Relaxed structures from a DFT study of Co(CO)3(NO) adsorbed on hydroxylated anatase TiO2(001), with 4.7 terminal OH per nm²

They can include metastable forms and reference structures, such as a clean host or a free molecule. Learned potentials proposed many of the starting structures, and made any amorphous part.

A slab (C3CoH12NO82Ti36), relaxed in r2SCAN+rVV10 with the first 63 atoms held:
135
Lattice="11.3252 0 0 0 11.3252 0 0 0 33" pbc="T T F"
H 8.209 0.358 5
H 1.219 0.565 5.51
H 5.074 3.08 5.616
O 7.602 0.597 5.709
H 11.316 2.146 5.725
O 0.296 0.587 5.818
O 3.492 0.589 5.821
H 3.692 1.567 5.768
H 7.426 2.144 5.76
O 11.254 3.138 5.788
O 4.137 3.077 5.883
O 7.269 3.125 5.881
O 0.017 5.879 6.621
O 3.733 5.895 6.627
O 7.56 5.909 6.598
O 11.28 9.149 6.622
O 3.805 9.166 6.598
O 7.571 9.197 6.658
Ti 11.31 4.165 7.205
Ti 3.755 10.856 7.22
Ti 7.536 10.867 7.233
Ti 3.772 4.221 7.28
Ti 7.527 4.213 7.252
Ti 11.322 10.812 7.269
Ti -0.001 7.499 7.414
Ti 3.772 7.538 7.405
Ti 7.549 7.511 7.417
O 9.453 11.131 7.65
O 5.666 11.151 7.643
O 1.909 3.917 7.657
O 9.411 4.004 7.693
O 5.644 4.198 7.778
O 5.663 7.532 7.775
O 9.434 7.519 7.785
O 1.884 7.566 7.78
O 1.871 10.9 7.752
O 3.765 3.738 9.233
O 7.541 3.722 9.218
O 11.323 3.737 9.187
O 7.551 11.246 9.197
O 11.315 11.25 9.237
O 3.781 11.277 9.204
O 3.774 7.502 9.328
O 7.546 7.479 9.333
O 11.324 7.494 9.337
Ti 1.874 3.714 9.639
Ti 9.431 3.734 9.633
Ti 5.655 11.305 9.639
Ti 9.438 11.298 9.65
Ti 5.659 3.75 9.663
Ti 1.887 7.501 9.727
Ti 5.658 7.518 9.728
Ti 9.437 7.51 9.728
Ti 1.89 11.271 9.658
O 1.877 1.839 10.058
O 5.665 1.846 10.059
O 9.434 1.844 10.06
O 1.883 5.615 10.093
O 5.657 5.631 10.125
O 9.435 5.617 10.103
O 1.894 9.389 10.119
O 5.66 9.404 10.093
O 9.427 9.398 10.096
O 5.646 11.287 11.606
O 9.437 11.294 11.637
O 1.867 3.722 11.671
O 5.663 3.722 11.693
O 9.435 3.724 11.679
O 1.887 7.512 11.671
O 5.659 7.517 11.699
O 9.43 7.508 11.687
O 1.886 11.294 11.657
Ti 1.889 9.414 12.041
Ti 5.655 9.409 12.031
Ti 9.433 9.414 12.028
Ti 5.651 1.829 12.08
Ti 1.884 1.862 12.105
Ti 9.431 1.864 12.096
Ti 1.88 5.613 12.096
Ti 5.665 5.588 12.125
Ti 9.434 5.6 12.127
O 3.772 9.411 12.441
O 7.545 9.408 12.422
O 11.323 9.385 12.426
O 3.759 1.845 12.532
O 7.551 1.819 12.505
O 11.315 1.805 12.547
O 3.774 5.614 12.529
O 11.322 5.599 12.542
O 7.541 5.613 12.574
O 5.666 1.439 13.973
O 1.893 6.035 13.991
O 1.882 9.421 13.995
O 9.434 9.421 13.975
O 5.661 9.473 13.981
O 1.878 1.724 14.095
O 9.413 1.704 14.09
O 5.63 5.782 14.113
O 9.452 5.865 14.071
Ti 7.548 9.401 14.34
Ti 11.323 9.403 14.34
Ti 3.778 9.434 14.364
Ti 0.004 1.435 14.516
Ti 3.786 1.427 14.515
Ti 7.54 1.394 14.471
Ti 0.009 6.09 14.512
Ti 3.768 6.098 14.483
Ti 7.553 6.046 14.555
O 3.806 7.775 15.116
O 7.524 7.765 15.117
O 7.588 11.057 15.122
O 11.299 11.091 15.099
O 11.303 7.795 15.15
O 3.723 11.071 15.153
O 4.088 2.5 15.9
O 7.178 2.503 15.896
O 0.244 5.021 15.901
O 3.417 4.973 15.904
O 11.273 2.485 16.034
H 3.864 3.474 15.973
H 0.092 4.038 16.019
O 7.607 5.051 16.001
H 6.233 2.51 16.141
H 7.532 4.061 16.057
H 2.481 4.973 16.174
H 10.719 2.163 16.758
O 5.571 9.548 17.313
O 9.576 7.035 17.544
O 9.469 0.654 17.598
C 6.638 9.508 17.719
N 9.08 8.02 17.853
C 9.014 10.963 17.868
Co 8.312 9.396 18.317
C 8.12 9.574 20.081
O 8 9.673 21.211

A slab (C3CoH12NO82Ti36), relaxed in r2SCAN+rVV10 with the first 63 atoms held:
135
Lattice="11.3252 0 0 0 11.3252 0 0 0 33" pbc="T T F"
H 8.209 0.358 5
H 1.219 0.565 5.51
H 5.074 3.08 5.616
O 7.602 0.597 5.709
H 11.316 2.146 5.725
O 0.296 0.587 5.818
O 3.492 0.589 5.821
H 3.692 1.567 5.768
H 7.426 2.144 5.76
O 11.254 3.138 5.788
O 4.137 3.077 5.883
O 7.269 3.125 5.881
O 0.017 5.879 6.621
O 3.733 5.895 6.627
O 7.56 5.909 6.598
O 11.28 9.149 6.622
O 3.805 9.166 6.598
O 7.571 9.197 6.658
Ti 11.31 4.165 7.205
Ti 3.755 10.856 7.22
Ti 7.536 10.867 7.233
Ti 3.772 4.221 7.28
Ti 7.527 4.213 7.252
Ti 11.322 10.812 7.269
Ti -0.001 7.499 7.414
Ti 3.772 7.538 7.405
Ti 7.549 7.511 7.417
O 9.453 11.131 7.65
O 5.666 11.151 7.643
O 1.909 3.917 7.657
O 9.411 4.004 7.693
O 5.644 4.198 7.778
O 5.663 7.532 7.775
O 9.434 7.519 7.785
O 1.884 7.566 7.78
O 1.871 10.9 7.752
O 3.765 3.738 9.233
O 7.541 3.722 9.218
O 11.323 3.737 9.187
O 7.551 11.246 9.197
O 11.315 11.25 9.237
O 3.781 11.277 9.204
O 3.774 7.502 9.328
O 7.546 7.479 9.333
O 11.324 7.494 9.337
Ti 1.874 3.714 9.639
Ti 9.431 3.734 9.633
Ti 5.655 11.305 9.639
Ti 9.438 11.298 9.65
Ti 5.659 3.75 9.663
Ti 1.887 7.501 9.727
Ti 5.658 7.518 9.728
Ti 9.437 7.51 9.728
Ti 1.89 11.271 9.658
O 1.877 1.839 10.058
O 5.665 1.846 10.059
O 9.434 1.844 10.06
O 1.883 5.615 10.093
O 5.657 5.631 10.125
O 9.435 5.617 10.103
O 1.894 9.389 10.119
O 5.66 9.404 10.093
O 9.427 9.398 10.096
O 5.651 11.287 11.608
O 9.438 11.296 11.639
O 1.867 3.721 11.673
O 5.671 3.722 11.693
O 9.432 3.726 11.678
O 1.886 7.509 11.673
O 5.66 7.517 11.699
O 9.427 7.51 11.686
O 1.885 11.291 11.655
Ti 1.883 9.411 12.038
Ti 5.66 9.41 12.031
Ti 9.428 9.416 12.03
Ti 5.659 1.83 12.083
Ti 1.885 1.856 12.108
Ti 9.434 1.869 12.093
Ti 1.878 5.608 12.098
Ti 5.67 5.588 12.123
Ti 9.43 5.605 12.125
O 3.77 9.41 12.433
O 7.544 9.408 12.428
O 11.32 9.381 12.426
O 3.766 1.847 12.526
O 7.557 1.814 12.512
O 11.313 1.806 12.545
O 3.776 5.615 12.528
O 11.321 5.6 12.542
O 7.541 5.617 12.573
O 5.67 1.453 13.98
O 1.894 6.009 14.002
O 1.881 9.412 13.993
O 9.434 9.426 13.977
O 5.659 9.475 13.981
O 1.883 1.681 14.079
O 9.421 1.736 14.099
O 5.633 5.783 14.112
O 9.448 5.88 14.063
Ti 3.769 9.426 14.348
Ti 11.315 9.396 14.341
Ti 7.54 9.409 14.353
Ti 3.787 1.419 14.504
Ti 7.547 1.404 14.485
Ti 11.314 1.426 14.517
Ti 0.004 6.084 14.512
Ti 3.775 6.09 14.476
Ti 7.557 6.059 14.56
O 3.811 7.769 15.11
O 7.526 7.777 15.126
O 0.001 11.085 15.102
O 3.735 11.062 15.146
O 7.602 11.068 15.128
O 11.31 7.79 15.152
O 4.045 2.477 15.911
O 7.18 2.515 15.905
O 0.187 5.005 15.896
O 3.451 4.97 15.913
O 0.003 2.456 16.049
H 3.856 3.459 15.975
H 0.056 4.022 16.022
O 7.615 5.059 15.998
H 7.547 4.068 16.061
H 6.242 2.51 16.168
H 2.522 4.991 16.2
H 0.472 2.082 16.806
O 5.784 9.647 17.324
O 1.803 7.069 17.563
O 1.801 0.655 17.66
C 4.722 9.587 17.736
N 2.3 8.055 17.88
C 2.305 10.985 17.918
Co 3.054 9.433 18.349
C 3.266 9.607 20.112
O 3.396 9.702 21.24

A slab (C3CoH12NO82Ti36), relaxed in r2SCAN+rVV10 with the first 63 atoms held:
135
Lattice="11.3252 0 0 0 11.3252 0 0 0 33" pbc="T T F"
H 8.209 0.358 5
H 1.219 0.565 5.51
H 5.074 3.08 5.616
O 7.602 0.597 5.709
H 11.316 2.146 5.725
O 0.296 0.587 5.818
O 3.492 0.589 5.821
H 3.692 1.567 5.768
H 7.426 2.144 5.76
O 11.254 3.138 5.788
O 4.137 3.077 5.883
O 7.269 3.125 5.881
O 0.017 5.879 6.621
O 3.733 5.895 6.627
O 7.56 5.909 6.598
O 11.28 9.149 6.622
O 3.805 9.166 6.598
O 7.571 9.197 6.658
Ti 11.31 4.165 7.205
Ti 3.755 10.856 7.22
Ti 7.536 10.867 7.233
Ti 3.772 4.221 7.28
Ti 7.527 4.213 7.252
Ti 11.322 10.812 7.269
Ti -0.001 7.499 7.414
Ti 3.772 7.538 7.405
Ti 7.549 7.511 7.417
O 9.453 11.131 7.65
O 5.666 11.151 7.643
O 1.909 3.917 7.657
O 9.411 4.004 7.693
O 5.644 4.198 7.778
O 5.663 7.532 7.775
O 9.434 7.519 7.785
O 1.884 7.566 7.78
O 1.871 10.9 7.752
O 3.765 3.738 9.233
O 7.541 3.722 9.218
O 11.323 3.737 9.187
O 7.551 11.246 9.197
O 11.315 11.25 9.237
O 3.781 11.277 9.204
O 3.774 7.502 9.328
O 7.546 7.479 9.333
O 11.324 7.494 9.337
Ti 1.874 3.714 9.639
Ti 9.431 3.734 9.633
Ti 5.655 11.305 9.639
Ti 9.438 11.298 9.65
Ti 5.659 3.75 9.663
Ti 1.887 7.501 9.727
Ti 5.658 7.518 9.728
Ti 9.437 7.51 9.728
Ti 1.89 11.271 9.658
O 1.877 1.839 10.058
O 5.665 1.846 10.059
O 9.434 1.844 10.06
O 1.883 5.615 10.093
O 5.657 5.631 10.125
O 9.435 5.617 10.103
O 1.894 9.389 10.119
O 5.66 9.404 10.093
O 9.427 9.398 10.096
O 5.645 11.287 11.608
O 9.438 11.294 11.637
O 1.873 3.72 11.67
O 5.668 3.721 11.694
O 9.431 3.723 11.68
O 1.885 7.512 11.67
O 5.657 7.517 11.697
O 9.434 7.508 11.686
O 1.883 11.295 11.657
Ti 1.882 9.414 12.042
Ti 5.654 9.409 12.032
Ti 9.431 9.413 12.029
Ti 5.651 1.829 12.084
Ti 1.885 1.861 12.107
Ti 9.429 1.862 12.097
Ti 1.886 5.611 12.093
Ti 5.665 5.589 12.122
Ti 9.44 5.599 12.124
O 3.768 9.411 12.437
O 7.543 9.403 12.424
O 11.32 9.386 12.433
O 3.76 1.839 12.538
O 7.551 1.807 12.507
O 11.314 1.808 12.55
O 0.002 5.591 12.536
O 3.779 5.61 12.526
O 7.545 5.618 12.569
O 5.669 1.453 13.984
O 1.901 6.043 13.983
O 1.876 9.431 13.995
O 9.431 9.42 13.973
O 5.659 9.467 13.981
O 1.878 1.732 14.101
O 9.41 1.703 14.092
O 5.633 5.803 14.106
O 9.458 5.872 14.066
Ti 7.543 9.394 14.346
Ti 3.768 9.435 14.357
Ti 11.312 9.41 14.35
Ti 0.003 1.448 14.519
Ti 3.787 1.427 14.524
Ti 7.542 1.377 14.476
Ti 0.02 6.094 14.503
Ti 3.772 6.106 14.483
Ti 7.558 6.052 14.538
O 3.803 7.784 15.121
O 7.529 7.765 15.135
O 11.318 7.79 15.139
O 7.586 11.045 15.136
O 11.303 11.107 15.091
O 3.734 11.067 15.16
O 4.072 2.493 15.913
O 7.215 2.481 15.919
O 0.271 5.039 15.901
O 3.424 4.976 15.897
O 11.255 2.512 16.033
H 3.863 3.47 15.98
H 7.528 4.018 16.005
H 0.121 4.054 16.009
O 7.602 5.013 15.953
H 6.284 2.464 16.206
H 2.491 4.985 16.178
H 10.643 2.317 16.752
O 9.723 9.322 17.105
N 9.388 8.392 17.707
O 5.913 6.838 18.039
O 9.714 4.402 18.221
C 9.36 5.48 18.348
C 7.026 6.938 18.262
Co 8.769 7.153 18.574
C 8.861 7.323 20.345
O 8.922 7.462 21.476

A slab (C3CoH12NO82Ti36), relaxed in r2SCAN+rVV10 with the first 63 atoms held:
135
Lattice="11.3252 0 0 0 11.3252 0 0 0 33" pbc="T T F"
H 8.209 0.358 5
H 1.219 0.565 5.51
H 5.074 3.08 5.616
O 7.602 0.597 5.709
H 11.316 2.146 5.725
O 0.296 0.587 5.818
O 3.492 0.589 5.821
H 3.692 1.567 5.768
H 7.426 2.144 5.76
O 11.254 3.138 5.788
O 4.137 3.077 5.883
O 7.269 3.125 5.881
O 0.017 5.879 6.621
O 3.733 5.895 6.627
O 7.56 5.909 6.598
O 11.28 9.149 6.622
O 3.805 9.166 6.598
O 7.571 9.197 6.658
Ti 11.31 4.165 7.205
Ti 3.755 10.856 7.22
Ti 7.536 10.867 7.233
Ti 3.772 4.221 7.28
Ti 7.527 4.213 7.252
Ti 11.322 10.812 7.269
Ti -0.001 7.499 7.414
Ti 3.772 7.538 7.405
Ti 7.549 7.511 7.417
O 9.453 11.131 7.65
O 5.666 11.151 7.643
O 1.909 3.917 7.657
O 9.411 4.004 7.693
O 5.644 4.198 7.778
O 5.663 7.532 7.775
O 9.434 7.519 7.785
O 1.884 7.566 7.78
O 1.871 10.9 7.752
O 3.765 3.738 9.233
O 7.541 3.722 9.218
O 11.323 3.737 9.187
O 7.551 11.246 9.197
O 11.315 11.25 9.237
O 3.781 11.277 9.204
O 3.774 7.502 9.328
O 7.546 7.479 9.333
O 11.324 7.494 9.337
Ti 1.874 3.714 9.639
Ti 9.431 3.734 9.633
Ti 5.655 11.305 9.639
Ti 9.438 11.298 9.65
Ti 5.659 3.75 9.663
Ti 1.887 7.501 9.727
Ti 5.658 7.518 9.728
Ti 9.437 7.51 9.728
Ti 1.89 11.271 9.658
O 1.877 1.839 10.058
O 5.665 1.846 10.059
O 9.434 1.844 10.06
O 1.883 5.615 10.093
O 5.657 5.631 10.125
O 9.435 5.617 10.103
O 1.894 9.389 10.119
O 5.66 9.404 10.093
O 9.427 9.398 10.096
O 5.647 11.287 11.608
O 9.439 11.294 11.637
O 1.874 3.72 11.67
O 5.667 3.721 11.694
O 9.431 3.723 11.679
O 1.885 7.512 11.672
O 5.658 7.517 11.697
O 9.433 7.508 11.686
O 1.882 11.295 11.657
Ti 1.882 9.413 12.042
Ti 5.654 9.409 12.032
Ti 9.43 9.413 12.029
Ti 5.652 1.829 12.084
Ti 1.886 1.861 12.107
Ti 9.43 1.863 12.096
Ti 1.884 5.61 12.095
Ti 5.664 5.589 12.122
Ti 9.439 5.6 12.124
O 3.768 9.412 12.436
O 7.543 9.405 12.424
O 11.319 9.386 12.433
O 3.762 1.838 12.536
O 7.552 1.808 12.507
O 11.315 1.809 12.548
O 0 5.593 12.536
O 3.778 5.614 12.526
O 7.543 5.617 12.569
O 5.67 1.454 13.984
O 1.899 6.021 13.991
O 1.876 9.431 13.995
O 9.432 9.419 13.974
O 5.659 9.463 13.982
O 1.88 1.73 14.098
O 9.411 1.703 14.092
O 5.632 5.798 14.107
O 9.456 5.87 14.065
Ti 7.544 9.393 14.346
Ti 11.312 9.408 14.349
Ti 3.768 9.434 14.356
Ti 0.005 1.446 14.516
Ti 3.788 1.425 14.522
Ti 7.543 1.378 14.476
Ti 7.557 6.048 14.541
Ti 0.016 6.089 14.506
Ti 3.773 6.102 14.484
O 3.798 7.78 15.116
O 7.529 7.763 15.133
O 11.319 7.787 15.136
O 7.584 11.045 15.134
O 11.306 11.106 15.088
O 3.735 11.066 15.158
O 4.07 2.49 15.914
O 7.216 2.48 15.921
O 0.243 5.038 15.912
O 3.437 4.976 15.907
O 11.266 2.501 16.039
H 3.867 3.469 15.981
H 7.528 4.02 16.009
H 0.102 4.054 16.022
O 7.603 5.014 15.958
H 6.284 2.462 16.206
H 2.509 4.987 16.197
H 10.697 2.249 16.775
O 9.682 9.307 17.161
C 9.313 8.399 17.753
O 5.863 7.075 17.927
O 9.739 4.455 18.237
C 6.964 7.058 18.222
N 9.35 5.525 18.409
Co 8.692 7.003 18.66
C 8.718 7.601 20.34
O 8.739 7.964 21.421
